Relaxed structures: amorphous Si89Zr11 oxynitride with 77% N

A learned potential made each cell by melting and quenching, and DFT then relaxed it at 0 K.

A cell of the glass, with its volume free (N48O14Si38Zr5), relaxed in r2SCAN+rVV10:
105
Lattice="10.6433 0 0 0 10.6433 0 0 0 10.6433" pbc="T T T"
Si 0.918 6.555 0.316
N 10.28 9.755 0.344
O 7.666 0.6 0.382
N 9.856 7.004 0.358
O 3.943 5.38 0.542
Si 9.104 8.582 0.469
Si 7.247 3.538 0.622
Si 2.83 1.535 0.749
N 7.617 5.3 0.665
N 3.486 9.855 0.678
N 2.712 3.23 0.771
O 1.261 1.008 1.085
Si 9.911 3.605 1.112
Si 4.659 6.741 1.085
Si 2.44 8.652 1.192
O 5.845 3.339 1.389
N 5.965 9.515 1.541
N 8.502 2.928 1.628
O 1.4 6.04 1.764
Si 7.213 10.635 1.801
N 4.096 1.249 1.925
O 3.521 7.614 1.928
N 8.506 9.33 2.065
Si 4.486 10.212 2.071
N 0.417 3.605 2.238
Zr 0.053 10.419 2.211
Si 7.359 5.877 2.266
N 5.72 6.301 2.35
Zr 2.38 4.386 2.45
Si 5.285 2.3 2.509
N 1.444 9.015 2.55
N 6.644 1.185 2.903
N 8.617 6.724 3.248
Si 8.525 8.418 3.527
N 4.581 3.541 3.554
N 7.163 4.692 3.576
Zr 8.021 2.637 3.749
Si 5.352 5.204 3.706
N 4.17 9.703 3.676
N 10.031 1.453 3.825
O 3.549 5.722 3.752
Si 0.227 3.08 3.858
Zr 2.641 8.392 4.127
N 1.888 3.148 4.198
O 9.754 9.4 4.219
N 9.599 4.052 4.497
Si 8.543 5.378 4.451
O 7.269 8.618 4.546
Si 3.444 3.027 4.852
Si 9.693 0.268 4.982
O 4.033 1.541 5.116
Si 4.101 10.557 5.168
O 6.683 2.565 5.276
N 5.355 6.038 5.294
Si 3.619 5.828 5.439
O 2.484 6.957 5.592
N 2.57 9.896 5.69
N 8.125 0.324 5.8
Si 7.096 9.457 5.912
N 5.661 10.401 5.958
N 3.524 4.219 6.104
N 8.123 5.895 6.053
Si 6.568 1.253 6.189
N 10.535 0.141 6.424
Si 6.431 5.963 6.629
Si 1.57 0.01 6.867
O 2.379 1.447 7.13
N 8.136 8.958 7.239
Si 9.18 5.346 7.325
Si 9.038 10.461 7.327
Si 4.272 4.494 7.64
N 6.023 4.547 7.607
N 0.277 5.038 7.572
N 6.112 7.346 7.725
N 6.581 1.71 7.773
N 8.803 3.72 7.777
N 3.603 6.111 7.956
O 1.219 7.47 7.972
Si 7.137 3.297 8.159
Si 1.672 5.931 8.169
Si 7.672 7.796 8.442
N 1.149 10.054 8.454
Si 2.444 2.19 8.585
Si 10.362 3.716 8.646
N 8.589 6.343 8.634
Si 4.581 7.456 8.614
N 3.579 8.914 8.619
N 8.797 0.586 8.783
N 3.429 3.599 8.792
Si 1.893 8.616 8.903
N 0.799 2.485 8.986
Si 7.115 1.017 9.42
N 5.752 10.364 9.547
Zr 0.034 0.593 9.695
N 3.132 1.099 9.711
Si 4.03 10.284 9.657
N 7.107 2.794 9.789
N 1.659 5.45 9.818
N 7.723 8.443 10.078
N 9.847 4.333 10.226
Si 2.965 4.41 10.259
Si 8.889 5.796 10.258
N 5.16 7.564 10.31
N 1.711 8 10.494
Si 6.154 8.993 10.553
